Relaxed structures: I41/amd BaCu2O2(001) on P-4m2 InGaP2(001) [zincblende (100)]

1 cell of BaCu2O2(001) on 2 of InGaP2(001), with [010] along [110]; the film is strained by −1.0% and −1.0% in the plane and +1.1% along its normal. The learned potential PET-MAD placed the film on the substrate, for up to three pairs of terminations. DFT then relaxed up to 6 Å on each side of the interface, with the rest of the substrate held and the rest of the film rigid, and the same atoms of each slab alone.

The interface (8 Ba, 16 Cu, 8 Ga, 8 In, 16 O and 16 P atoms), relaxed in r2SCAN+rVV10:
72
Lattice="3.9847 3.9847 0 -3.9847 3.9847 0 0 0 56" pbc="T T F"
P -1.991 3.791 7.54
P 1.992 4.178 7.54
Ga -1.991 5.976 7.454
In -0.001 3.982 9.18
In -0.001 7.968 9.178
P -0.002 1.989 10.739
P 0.003 5.975 10.739
Ga -1.992 1.992 12.036
Ga 1.992 1.992 12.036
P -1.992 3.985 13.343
P 1.992 3.985 13.343
In 0 0 14.891
In 0 3.985 14.891
P 0 1.992 16.439
P 0 5.977 16.439
Ga -1.992 1.992 17.745
Ga 1.992 1.992 17.745
P -1.992 3.985 19.052
P 1.992 3.985 19.052
In 0 0 20.6
In 0 3.985 20.6
P 0 1.992 22.148
P 0 5.977 22.148
Ga -1.992 1.992 23.455
Ga 1.992 1.992 23.455
P -2 3.983 24.753
P 2.001 3.982 24.762
In -3.977 3.991 26.321
In -0.007 3.96 26.287
P 0.146 1.998 27.915
P -0.12 5.949 27.869
Ga 1.997 5.935 28.766
Cu 2.027 2.37 29.073
O -2.02 2.092 30.632
Ba -0.16 4.128 30.739
O 2.04 2.983 30.837
Cu 2.961 4.889 31.735
Cu -3.021 3.037 31.886
O 0.01 0.075 33.036
Ba 1.825 2.123 33.18
O -0.13 4.147 33.298
Cu 0.879 5.137 34.443
Cu -1.115 3.145 34.462
O -2.111 2.138 35.606
Ba -0.119 0.148 35.702
O 1.875 2.14 35.8
Cu 0.879 3.136 36.969
Cu -1.114 5.129 36.97
O -0.117 4.133 38.139
Ba -2.113 2.141 38.236
O -0.122 0.15 38.332
Cu 0.876 1.145 39.501
Cu 2.869 3.135 39.502
O 1.874 2.138 40.672
Ba -0.119 4.133 40.769
O -2.11 2.14 40.866
Cu -1.114 1.144 42.036
Cu -3.106 3.136 42.035
O -0.117 0.148 43.205
Ba 1.872 2.141 43.302
O -0.122 4.135 43.398
Cu -1.104 3.151 44.616
Cu 0.857 5.113 44.628
O -2.109 2.143 45.791
O 1.937 2.21 45.808
Ba -0.118 0.157 45.866
Cu 0.852 3.217 46.886
Cu -1.041 5.112 46.889
O -0.1 4.159 48.106
O -0.11 0.156 48.485
Cu 1.164 1.436 48.461
Ba 1.813 6.067 48.541

The strained slab of I41/amd BaCu2O2(001) alone (8 Ba, 16 Cu and 16 O atoms), relaxed in r2SCAN+rVV10:
40
Lattice="3.9847 3.9847 0 -3.9847 3.9847 0 0 0 32" pbc="T T F"
O 1.811 2.231 6.995
Cu 3.196 3.356 7.032
Ba -0.145 4.031 6.982
O -2.08 2.139 7.396
Cu -1.118 1.179 8.595
Cu -3.021 3.092 8.605
Ba 1.883 2.117 9.649
O -0.049 0.172 9.687
O -0.109 4.113 9.719
Cu -1.118 3.103 10.892
Cu 0.896 5.118 10.896
O -2.102 2.117 12.105
Ba -0.11 0.127 12.202
O 1.884 2.119 12.3
Cu 0.888 3.115 13.468
Cu -1.105 5.108 13.47
O -0.108 4.112 14.638
Ba -2.104 2.12 14.735
O -0.113 0.129 14.831
Cu 0.885 1.124 16.001
Cu 2.878 3.114 16.001
O 1.883 2.117 17.172
Ba -0.11 4.112 17.268
O -2.101 2.119 17.366
Cu -1.105 1.123 18.536
Cu -3.096 3.115 18.535
O -0.108 0.127 19.704
Ba 1.881 2.12 19.802
O -0.113 4.114 19.897
Cu -1.094 3.13 21.115
Cu 0.866 5.092 21.128
O -2.1 2.122 22.291
O 1.946 2.189 22.307
Ba -0.108 0.136 22.365
Cu 0.861 3.196 23.386
Cu -1.032 5.091 23.388
O -0.091 4.138 24.605
O -0.101 0.135 24.984
Cu 1.173 1.415 24.96
Ba 1.822 6.046 25.041

The interface (8 Ba, 16 Cu, 8 Ga, 8 In, 16 O and 16 P atoms), relaxed in r2SCAN+rVV10:
72
Lattice="3.9847 3.9847 0 -3.9847 3.9847 0 0 0 56" pbc="T T F"
In -0.005 0.008 7.465
P -0.003 2.363 7.801
P -0.003 5.621 7.802
Ga 1.988 1.993 9.193
Ga 1.987 5.978 9.192
P -2.006 3.985 10.525
P 2.007 3.985 10.525
In 0 0 12.072
In 0 3.985 12.072
P 0 1.992 13.62
P 0 5.977 13.62
Ga -1.992 1.992 14.926
Ga 1.992 1.992 14.926
P -1.992 3.985 16.233
P 1.992 3.985 16.233
In 0 0 17.781
In 0 3.985 17.781
P 0 1.992 19.329
P 0 5.977 19.329
Ga -1.992 1.992 20.636
Ga 1.992 1.992 20.636
P -1.992 3.985 21.942
P 1.992 3.985 21.942
In 0 0 23.49
In 0 3.985 23.49
P 0.013 5.961 25.015
P 0.012 1.981 25.069
Ga -1.931 5.915 26.344
Ga 1.96 5.932 26.35
P -2.067 3.927 27.686
P 2.184 3.917 27.685
Cu 0.027 0.53 28.753
In 0.111 3.413 28.921
O -0.129 1.714 30.291
Ba 1.452 6.448 30.505
O -0.299 4.541 30.75
Cu -1.294 5.489 31.94
Cu 0.668 3.553 31.953
Ba -0.356 0.668 32.989
O 1.734 2.569 33.038
O -2.346 2.656 33.117
Cu -1.326 3.639 34.278
Cu 0.651 5.616 34.274
O -0.332 4.624 35.459
Ba 1.66 2.633 35.555
O -0.331 0.64 35.653
Cu -1.327 1.637 36.822
Cu -3.32 3.63 36.823
O -2.323 2.633 37.991
Ba -0.334 4.627 38.088
O 1.656 2.635 38.184
Cu 0.662 1.636 39.354
Cu 2.654 3.63 39.354
O -0.332 0.639 40.525
Ba -2.325 2.633 40.621
O -0.331 4.625 40.719
Cu 0.665 3.63 41.889
Cu -1.327 5.622 41.888
O 1.661 2.634 43.057
Ba -0.334 0.642 43.155
O -2.328 2.635 43.251
Cu -1.349 3.614 44.481
Cu 0.675 5.637 44.468
O -0.33 4.628 45.644
O -0.269 0.71 45.661
Ba 1.661 2.642 45.718
Cu -1.355 1.717 46.739
Cu -3.247 3.613 46.741
O -2.306 2.659 47.959
O 1.668 2.642 48.337
Cu 2.943 3.921 48.313
Ba -0.394 4.567 48.394
